Relaxed structures from a DFT study of Sc on Pt's site at the top of the slip by 1/6[11-2] on (111) in Pt (Fm-3m)

They can include metastable forms and reference structures, such as a clean host or a free molecule. Learned potentials proposed many of the starting structures, and made any amorphous part.

A guest at one site (Pt119Sc), relaxed in r2SCAN with the slip held:
120
Lattice="8.3613 -4.8274 0 0 9.6548 0 -0.1672 1.5126 22.8473" pbc="T T T"
Pt 5.573 -1.609 1.087
Pt 1.395 0.805 1.097
Pt 4.179 0.805 1.098
Pt 6.967 0.805 1.087
Pt 0.002 3.217 1.093
Pt 2.787 3.216 1.101
Pt 5.572 3.217 1.093
Pt 1.393 5.632 1.088
Pt 4.18 5.631 1.089
Pt 6.968 5.632 1.087
Pt 0.001 8.046 1.085
Pt 2.787 8.048 1.089
Pt 4.183 -0.801 3.37
Pt 6.98 -0.811 3.353
Pt 0.004 1.606 3.369
Pt 2.788 1.608 3.391
Pt 5.57 1.605 3.372
Pt 1.398 4.023 3.373
Pt 4.175 4.021 3.374
Pt 6.955 4.017 3.352
Pt 0 6.438 3.359
Pt 2.787 6.449 3.353
Pt 5.574 6.436 3.36
Pt 1.392 8.855 3.368
Pt 6.97 -2.414 5.633
Pt 5.584 -0.006 5.626
Pt 6.965 2.414 5.634
Pt 0.002 4.829 5.636
Pt 2.786 4.838 5.629
Pt 5.572 4.826 5.636
Pt 1.393 7.243 5.632
Pt 4.182 7.242 5.635
Pt -0.01 9.65 5.621
Pt 2.788 0.001 5.668
Pt 1.396 2.414 5.669
Pt 4.178 2.411 5.673
Pt 5.561 -1.601 7.904
Pt 1.404 0.81 7.949
Pt 6.955 0.816 7.903
Pt -0.01 3.227 7.914
Pt 5.583 3.225 7.916
Pt 1.393 5.616 7.905
Pt 4.183 5.615 7.906
Pt 6.979 5.642 7.899
Pt 2.789 8.031 7.912
Pt 0.013 8.051 7.899
Pt 4.168 0.811 7.956
Pt 2.787 3.203 7.958
Pt 4.174 -0.788 10.216
Pt 6.969 -0.798 10.201
Pt -0.002 1.611 10.204
Pt 5.57 1.615 10.216
Pt 1.403 4.009 10.221
Pt 4.182 4.014 10.22
Pt 6.973 4.025 10.194
Pt 0.008 6.43 10.192
Pt 2.794 6.434 10.202
Pt 5.57 6.446 10.192
Pt 1.397 8.849 10.201
Sc 2.769 1.601 10.27
Pt 5.403 -1.722 12.543
Pt 8.196 -1.716 12.542
Pt 1.225 0.706 12.523
Pt 4.049 0.695 12.541
Pt 6.806 0.698 12.547
Pt 5.403 3.12 12.548
Pt 8.187 3.119 12.531
Pt 2.627 3.16 12.543
Pt 1.21 5.54 12.545
Pt 4.008 5.546 12.549
Pt 6.795 5.531 12.532
Pt 2.613 7.956 12.54
Pt 8.198 -3.309 14.841
Pt 6.794 -0.899 14.844
Pt 2.622 1.513 14.828
Pt 8.192 1.518 14.849
Pt 6.808 3.931 14.839
Pt 2.618 6.333 14.845
Pt 5.41 6.335 14.849
Pt 1.232 8.754 14.84
Pt 4.009 -0.912 14.855
Pt 5.406 1.519 14.854
Pt 1.215 3.927 14.858
Pt 4.018 3.923 14.856
Pt 6.8 -2.507 17.116
Pt 2.62 -0.097 17.111
Pt 5.404 -0.097 17.116
Pt 8.186 -0.092 17.124
Pt 1.226 2.318 17.114
Pt 4.011 2.316 17.118
Pt 6.802 2.323 17.119
Pt 2.618 4.728 17.121
Pt 5.413 4.73 17.121
Pt 8.199 4.733 17.107
Pt 1.228 7.142 17.116
Pt 4.014 7.135 17.122
Pt 5.407 -1.706 19.387
Pt 8.195 -1.705 19.39
Pt 1.228 0.709 19.383
Pt 4.011 0.708 19.386
Pt 6.798 0.71 19.389
Pt 2.619 3.121 19.393
Pt 5.406 3.122 19.391
Pt 8.196 3.123 19.384
Pt 1.227 5.534 19.393
Pt 4.014 5.533 19.393
Pt 6.804 5.536 19.386
Pt 2.62 7.947 19.387
Pt 8.195 -3.315 21.66
Pt 4.014 -0.901 21.658
Pt 6.801 -0.901 21.662
Pt 2.62 1.512 21.667
Pt 5.407 1.512 21.662
Pt 8.194 1.513 21.662
Pt 1.226 3.927 21.67
Pt 4.014 3.927 21.67
Pt 6.8 3.927 21.66
Pt 2.62 6.34 21.666
Pt 5.407 6.34 21.662
Pt 1.226 8.754 21.657

A guest at one site (Pt119Sc), relaxed in r2SCAN with the slip held:
120
Lattice="8.3613 -4.8274 0 0 9.6548 0 -0.1672 1.5126 22.8473" pbc="T T T"
Pt 5.586 -1.615 1.077
Pt 1.394 0.804 1.113
Pt 4.178 0.801 1.093
Pt 6.968 0.805 1.085
Pt 0.005 3.217 1.095
Pt 2.782 3.217 1.095
Pt 5.562 3.212 1.077
Pt 1.394 5.644 1.078
Pt 4.18 5.633 1.086
Pt 6.97 5.629 1.095
Pt -0.002 8.05 1.093
Pt 2.789 8.05 1.093
Pt 4.194 -0.812 3.351
Pt 6.97 -0.804 3.364
Pt 0.001 1.609 3.392
Pt 2.787 1.608 3.393
Pt 5.573 1.607 3.363
Pt 1.393 4.037 3.353
Pt 4.178 4.023 3.364
Pt 6.955 4.016 3.351
Pt -0.001 6.439 3.363
Pt 2.788 6.438 3.363
Pt 5.575 6.435 3.364
Pt 1.394 8.85 3.392
Pt 6.955 -2.405 5.644
Pt 5.558 0.012 5.639
Pt 4.194 2.422 5.644
Pt 6.987 2.422 5.637
Pt -0.004 4.809 5.639
Pt 2.79 4.807 5.639
Pt 5.591 4.839 5.638
Pt 1.394 7.225 5.643
Pt 4.163 7.247 5.638
Pt 2.774 0.007 5.671
Pt 1.392 2.398 5.673
Pt 0.014 9.664 5.671
Pt 5.565 -1.603 7.902
Pt 4.164 0.808 7.913
Pt 6.967 0.804 7.893
Pt 0.002 3.204 7.916
Pt 2.782 3.203 7.915
Pt 5.581 3.223 7.899
Pt 1.394 5.622 7.902
Pt 4.181 5.632 7.894
Pt 6.984 5.637 7.913
Pt 0.012 8.057 7.912
Pt 2.775 8.054 7.913
Sc 1.398 0.806 7.978
Pt 4.176 -0.801 10.209
Pt 6.971 -0.808 10.202
Pt -0.021 1.607 10.215
Pt 2.823 1.63 10.215
Pt 5.587 1.605 10.193
Pt 1.395 4.017 10.211
Pt 4.183 4.035 10.195
Pt 6.965 4.02 10.207
Pt -0.004 6.429 10.198
Pt 2.785 6.441 10.201
Pt 5.565 6.436 10.197
Pt 1.381 8.834 10.213
Pt 5.415 -1.708 12.542
Pt 1.224 0.706 12.538
Pt 6.798 0.714 12.542
Pt 5.399 3.117 12.535
Pt 1.229 5.544 12.544
Pt 4.016 5.529 12.543
Pt 8.196 -1.687 12.563
Pt 4.011 0.699 12.554
Pt 2.61 3.124 12.557
Pt 8.191 3.121 12.551
Pt 6.798 5.533 12.551
Pt 2.637 7.942 12.56
Pt 8.196 -3.315 14.846
Pt 6.801 -0.9 14.849
Pt 2.616 1.511 14.848
Pt 5.403 1.513 14.843
Pt 8.194 1.515 14.846
Pt 4.012 3.924 14.845
Pt 6.796 3.924 14.846
Pt 2.622 6.339 14.848
Pt 5.41 6.339 14.845
Pt 1.227 8.755 14.844
Pt 4.018 -0.903 14.855
Pt 1.227 3.932 14.859
Pt 6.803 -2.51 17.118
Pt 2.618 -0.096 17.115
Pt 5.407 -0.097 17.114
Pt 8.194 -0.094 17.12
Pt 1.225 2.318 17.121
Pt 4.011 2.317 17.116
Pt 6.799 2.316 17.111
Pt 2.621 4.732 17.119
Pt 5.408 4.729 17.113
Pt 8.194 4.731 17.113
Pt 1.226 7.145 17.114
Pt 4.016 7.142 17.114
Pt 5.407 -1.705 19.385
Pt 8.193 -1.706 19.395
Pt 1.226 0.708 19.391
Pt 4.013 0.708 19.386
Pt 6.8 0.708 19.383
Pt 2.62 3.122 19.393
Pt 5.408 3.122 19.383
Pt 8.194 3.121 19.382
Pt 1.227 5.535 19.388
Pt 4.014 5.535 19.383
Pt 6.801 5.535 19.386
Pt 2.619 7.949 19.383
Pt 8.195 -3.314 21.668
Pt 4.012 -0.901 21.657
Pt 6.802 -0.901 21.663
Pt 2.619 1.513 21.668
Pt 5.407 1.514 21.657
Pt 8.194 1.512 21.658
Pt 1.226 3.924 21.669
Pt 4.012 3.926 21.661
Pt 6.802 3.927 21.656
Pt 2.621 6.339 21.658
Pt 5.407 6.341 21.658
Pt 1.226 8.755 21.661

A guest at one site (Pt119Sc), relaxed in r2SCAN with the slip held:
120
Lattice="8.3613 -4.8274 0 0 9.6548 0 -0.1672 1.5126 22.8473" pbc="T T T"
Pt 5.576 -1.612 1.09
Pt 1.393 0.803 1.107
Pt 4.199 0.795 1.072
Pt 6.972 0.805 1.09
Pt 0.001 3.218 1.108
Pt 2.787 3.218 1.109
Pt 5.572 3.216 1.09
Pt 4.177 5.633 1.09
Pt 6.95 5.623 1.073
Pt 1.394 5.652 1.075
Pt -0.003 8.049 1.089
Pt 2.789 8.049 1.089
Pt 4.168 -0.8 3.37
Pt 6.958 -0.798 3.371
Pt 0.008 1.614 3.382
Pt 2.78 1.614 3.382
Pt 5.563 1.617 3.37
Pt 1.394 4.014 3.384
Pt 4.191 4.03 3.372
Pt 6.98 4.027 3.371
Pt -0.003 6.423 3.371
Pt 2.79 6.424 3.371
Pt 5.585 6.445 3.371
Pt 1.393 8.837 3.37
Pt 6.985 -2.414 5.641
Pt 2.779 0.014 5.64
Pt 5.575 -0.001 5.641
Sc 1.394 2.414 5.647
Pt 4.164 2.414 5.641
Pt 6.967 2.413 5.642
Pt 0.008 4.813 5.642
Pt 2.779 4.815 5.643
Pt 5.574 4.827 5.642
Pt 1.393 7.241 5.642
Pt 4.181 7.242 5.642
Pt 0.008 9.668 5.64
Pt 5.586 -1.618 7.909
Pt 1.396 0.813 7.895
Pt 4.191 0.798 7.906
Pt 6.98 0.8 7.91
Pt 0.009 3.216 7.898
Pt 2.778 3.213 7.899
Pt 5.562 3.209 7.909
Pt 1.393 5.645 7.909
Pt 4.167 5.627 7.91
Pt 6.957 5.626 7.906
Pt -0.002 8.059 7.909
Pt 2.79 8.058 7.908
Pt 4.161 -0.805 10.213
Pt 6.933 -0.79 10.232
Pt 0.005 1.612 10.19
Pt 2.786 1.613 10.192
Pt 5.566 1.619 10.214
Pt 1.396 4.022 10.195
Pt 4.218 4.044 10.231
Pt 6.985 4.024 10.211
Pt -0.008 6.42 10.216
Pt 2.791 6.424 10.216
Pt 5.584 6.449 10.212
Pt 1.389 8.815 10.23
Pt 8.194 -1.706 12.54
Pt 1.228 0.709 12.538
Pt 4.012 0.71 12.543
Pt 2.619 3.12 12.538
Pt 1.226 5.531 12.549
Pt 6.803 5.538 12.543
Pt 5.405 -1.704 12.555
Pt 6.798 0.712 12.562
Pt 5.407 3.124 12.559
Pt 8.194 3.121 12.555
Pt 4.013 5.535 12.561
Pt 2.622 7.945 12.561
Pt 8.195 -3.315 14.843
Pt 4.017 -0.901 14.848
Pt 6.807 -0.903 14.85
Pt 2.619 1.512 14.842
Pt 5.407 1.511 14.849
Pt 1.226 3.926 14.847
Pt 6.797 3.927 14.847
Pt 5.408 6.338 14.849
Pt 1.226 8.757 14.847
Pt 8.195 1.515 14.853
Pt 4.007 3.924 14.851
Pt 2.618 6.342 14.854
Pt 6.802 -2.511 17.114
Pt 2.62 -0.096 17.111
Pt 5.408 -0.097 17.113
Pt 8.194 -0.096 17.121
Pt 1.227 2.317 17.115
Pt 4.012 2.316 17.113
Pt 6.8 2.317 17.116
Pt 2.62 4.731 17.121
Pt 5.406 4.73 17.114
Pt 8.194 4.731 17.111
Pt 1.226 7.146 17.116
Pt 4.014 7.144 17.116
Pt 5.407 -1.705 19.383
Pt 8.195 -1.705 19.39
Pt 1.226 0.711 19.384
Pt 4.012 0.708 19.381
Pt 6.801 0.707 19.387
Pt 2.619 3.122 19.39
Pt 5.406 3.123 19.383
Pt 8.194 3.121 19.383
Pt 1.226 5.534 19.391
Pt 4.013 5.535 19.387
Pt 6.802 5.535 19.381
Pt 2.62 7.949 19.383
Pt 5.419 1.506 21.648
Pt 5.396 6.333 21.648
Pt 1.226 8.767 21.647
Pt 8.192 -3.311 21.662
Pt 4.013 -0.901 21.658
Pt 6.802 -0.905 21.663
Pt 2.622 1.516 21.662
Pt 8.199 1.512 21.664
Pt 1.226 3.926 21.677
Pt 4.012 3.923 21.663
Pt 6.801 3.926 21.658
Pt 2.615 6.34 21.663

A guest at one site (Pt119Sc), relaxed in r2SCAN with the slip held:
120
Lattice="8.3613 -4.8274 0 0 9.6548 0 -0.1672 1.5126 22.8473" pbc="T T T"
Pt 5.562 -1.605 1.094
Pt 8.351 -1.603 1.096
Pt 1.4 0.809 1.106
Pt 4.174 0.809 1.105
Pt 6.957 0.812 1.094
Pt 2.787 3.211 1.107
Pt 5.584 3.224 1.095
Pt 1.391 5.619 1.095
Pt 4.183 5.619 1.095
Pt 6.978 5.64 1.095
Pt 2.787 8.033 1.095
Pt 0.012 8.05 1.094
Pt 4.174 -0.792 3.367
Pt 6.969 -0.805 3.369
Pt 0.017 1.609 3.369
Sc 2.787 1.607 3.363
Pt 5.557 1.608 3.368
Pt 1.402 4.011 3.37
Pt 4.172 4.01 3.369
Pt 6.966 4.023 3.369
Pt -0.001 6.437 3.37
Pt 2.787 6.438 3.37
Pt 5.576 6.437 3.37
Pt 1.401 8.863 3.368
Pt 6.981 -2.422 5.64
Pt 2.787 0.009 5.624
Pt 5.586 -0.006 5.638
Pt 1.403 2.408 5.625
Pt 4.171 2.408 5.624
Pt 6.955 2.405 5.64
Pt 0.014 4.822 5.641
Pt 2.787 4.841 5.641
Pt 5.56 4.823 5.641
Pt 1.391 7.255 5.641
Pt 4.184 7.256 5.641
Pt -0.012 9.648 5.639
Pt 5.573 -1.609 7.913
Pt 1.394 0.804 7.895
Pt 4.181 0.804 7.894
Pt 6.967 0.807 7.913
Pt -0.014 3.227 7.931
Pt 2.787 3.219 7.896
Pt 5.587 3.227 7.929
Pt 1.392 5.63 7.914
Pt 4.182 5.631 7.914
Pt 6.969 5.634 7.913
Pt 0.001 8.045 7.912
Pt 2.787 8.028 7.929
Pt 4.173 -0.806 10.209
Pt 6.951 -0.794 10.226
Pt 0.002 1.615 10.211
Pt 2.787 1.61 10.196
Pt 5.572 1.616 10.211
Pt 1.388 4.018 10.213
Pt 4.187 4.019 10.213
Pt 6.983 4.031 10.225
Pt 0.001 6.436 10.213
Pt 2.788 6.419 10.227
Pt 5.575 6.436 10.212
Pt 1.399 8.848 10.209
Pt 5.409 -1.705 12.548
Pt 1.227 0.708 12.543
Pt 4.014 0.708 12.542
Pt 2.621 3.121 12.547
Pt 8.192 3.122 12.549
Pt 8.197 -1.707 12.553
Pt 6.801 0.708 12.551
Pt 5.405 3.121 12.553
Pt 1.226 5.536 12.553
Pt 4.012 5.536 12.554
Pt 6.798 5.536 12.551
Pt 2.62 7.95 12.551
Pt 8.196 -3.316 14.847
Pt 4.014 -0.9 14.843
Pt 6.802 -0.902 14.847
Pt 2.62 1.512 14.847
Pt 5.406 1.512 14.846
Pt 8.193 1.513 14.845
Pt 6.799 3.926 14.846
Pt 2.619 6.341 14.85
Pt 5.407 6.34 14.845
Pt 1.226 8.755 14.844
Pt 1.227 3.926 14.852
Pt 4.012 3.926 14.852
Pt 6.8 -2.51 17.111
Pt 2.62 -0.094 17.112
Pt 5.405 -0.097 17.11
Pt 8.195 -0.097 17.115
Pt 1.227 2.318 17.118
Pt 4.013 2.318 17.118
Pt 6.8 2.317 17.111
Pt 2.62 4.729 17.118
Pt 5.406 4.73 17.115
Pt 8.196 4.73 17.11
Pt 1.226 7.144 17.111
Pt 4.014 7.144 17.111
Pt 5.406 -1.706 19.382
Pt 8.196 -1.709 19.388
Pt 1.224 0.713 19.386
Pt 4.016 0.712 19.386
Pt 6.811 0.701 19.372
Pt 2.62 3.122 19.4
Pt 5.406 3.118 19.387
Pt 8.194 3.122 19.382
Pt 1.23 5.535 19.387
Pt 4.009 5.535 19.387
Pt 6.79 5.529 19.372
Pt 2.62 7.962 19.372
Pt 8.177 -3.324 21.644
Pt 5.424 1.503 21.643
Pt 2.62 6.359 21.644
Pt 4.016 -0.899 21.659
Pt 6.803 -0.903 21.66
Pt 2.62 1.511 21.678
Pt 8.197 1.513 21.66
Pt 1.227 3.926 21.678
Pt 4.013 3.926 21.678
Pt 6.798 3.924 21.66
Pt 5.404 6.341 21.66
Pt 1.224 8.756 21.66

A guest at one site (Pt119Sc), relaxed in r2SCAN with the slip held:
120
Lattice="8.3613 -4.8274 0 0 9.6548 0 -0.1672 1.5126 22.8473" pbc="T T T"
Pt 5.575 -1.61 1.093
Sc 1.394 0.807 1.091
Pt 4.165 0.804 1.092
Pt 6.967 0.804 1.093
Pt 0.008 3.205 1.095
Pt 2.779 3.206 1.094
Pt 5.574 3.218 1.093
Pt 1.394 5.632 1.094
Pt 4.181 5.632 1.093
Pt 6.984 5.631 1.093
Pt 0.008 8.058 1.092
Pt 2.779 8.058 1.092
Pt 4.191 -0.81 3.366
Pt 6.981 -0.809 3.368
Pt 0.008 1.604 3.354
Pt 2.779 1.604 3.353
Pt 5.563 1.601 3.367
Pt 1.394 4.035 3.367
Pt 4.168 4.019 3.368
Pt 6.957 4.016 3.366
Pt -0.003 6.45 3.368
Pt 5.586 6.429 3.367
Pt 2.79 6.45 3.368
Pt 1.393 8.858 3.353
Pt 2.786 0 5.627
Pt 5.572 0.003 5.644
Pt 1.393 2.414 5.628
Pt 6.969 2.414 5.644
Pt -0.001 4.825 5.645
Pt 2.789 4.825 5.645
Pt 5.576 4.83 5.644
Pt 4.179 7.241 5.644
Pt 0.001 9.654 5.627
Pt 6.953 -2.404 5.661
Pt 4.195 2.423 5.66
Pt 1.394 7.222 5.66
Pt 5.562 -1.602 7.925
Pt 1.394 0.805 7.9
Pt 4.178 0.808 7.91
Pt 6.968 0.804 7.914
Pt -0.002 3.214 7.912
Pt 2.789 3.214 7.912
Pt 5.586 3.225 7.924
Pt 1.393 5.619 7.925
Pt 4.181 5.632 7.915
Pt 6.971 5.636 7.91
Pt 0.005 8.046 7.91
Pt 2.782 8.045 7.91
Pt 4.179 -0.804 10.209
Pt 6.967 -0.805 10.216
Pt 0 1.609 10.211
Pt 2.788 1.611 10.21
Pt 5.575 1.608 10.212
Pt 1.395 4.022 10.214
Pt 4.182 4.023 10.215
Pt 6.968 4.022 10.21
Pt 0 6.435 10.213
Pt 2.786 6.436 10.213
Pt 5.573 6.436 10.213
Pt 1.393 8.853 10.208
Pt 5.408 -1.706 12.547
Pt 4.014 0.708 12.544
Pt 6.801 0.709 12.548
Pt 5.406 3.122 12.547
Pt 8.194 3.123 12.544
Pt 1.226 5.536 12.55
Pt 4.013 5.536 12.548
Pt 6.8 5.535 12.546
Pt 2.62 7.95 12.543
Pt 8.195 -1.706 12.552
Pt 1.226 0.706 12.55
Pt 2.619 3.12 12.551
Pt 8.196 -3.315 14.849
Pt 4.013 -0.901 14.841
Pt 6.804 -0.902 14.846
Pt 2.619 1.512 14.849
Pt 5.405 1.513 14.842
Pt 8.193 1.513 14.843
Pt 4.01 3.925 14.845
Pt 6.801 3.926 14.842
Pt 2.621 6.341 14.843
Pt 5.408 6.341 14.843
Pt 1.227 8.756 14.844
Pt 1.226 3.925 14.851
Pt 6.802 -2.514 17.115
Pt 2.622 -0.092 17.114
Pt 5.418 -0.104 17.1
Pt 8.198 -0.096 17.115
Pt 1.226 2.318 17.128
Pt 4.012 2.313 17.114
Pt 6.8 2.317 17.11
Pt 2.616 4.731 17.115
Pt 5.396 4.724 17.1
Pt 8.192 4.735 17.115
Pt 4.013 7.144 17.11
Pt 1.226 7.158 17.099
Pt 5.408 -1.708 19.385
Pt 8.194 -1.706 19.402
Pt 1.226 0.708 19.402
Pt 4.029 0.699 19.368
Pt 6.803 0.708 19.384
Pt 2.62 3.122 19.402
Pt 5.405 3.119 19.384
Pt 8.192 3.124 19.384
Pt 4.011 5.536 19.384
Pt 6.785 5.526 19.368
Pt 1.226 5.554 19.368
Pt 2.622 7.951 19.384
Pt 8.201 -3.311 21.678
Pt 4.002 -0.896 21.665
Pt 6.792 -0.895 21.666
Pt 2.613 1.516 21.678
Pt 5.397 1.521 21.664
Pt 8.192 1.5 21.665
Pt 1.226 3.918 21.678
Pt 4.022 3.933 21.666
Pt 6.812 3.931 21.665
Pt 2.622 6.327 21.665
Pt 5.417 6.349 21.665
Pt 1.226 8.741 21.665
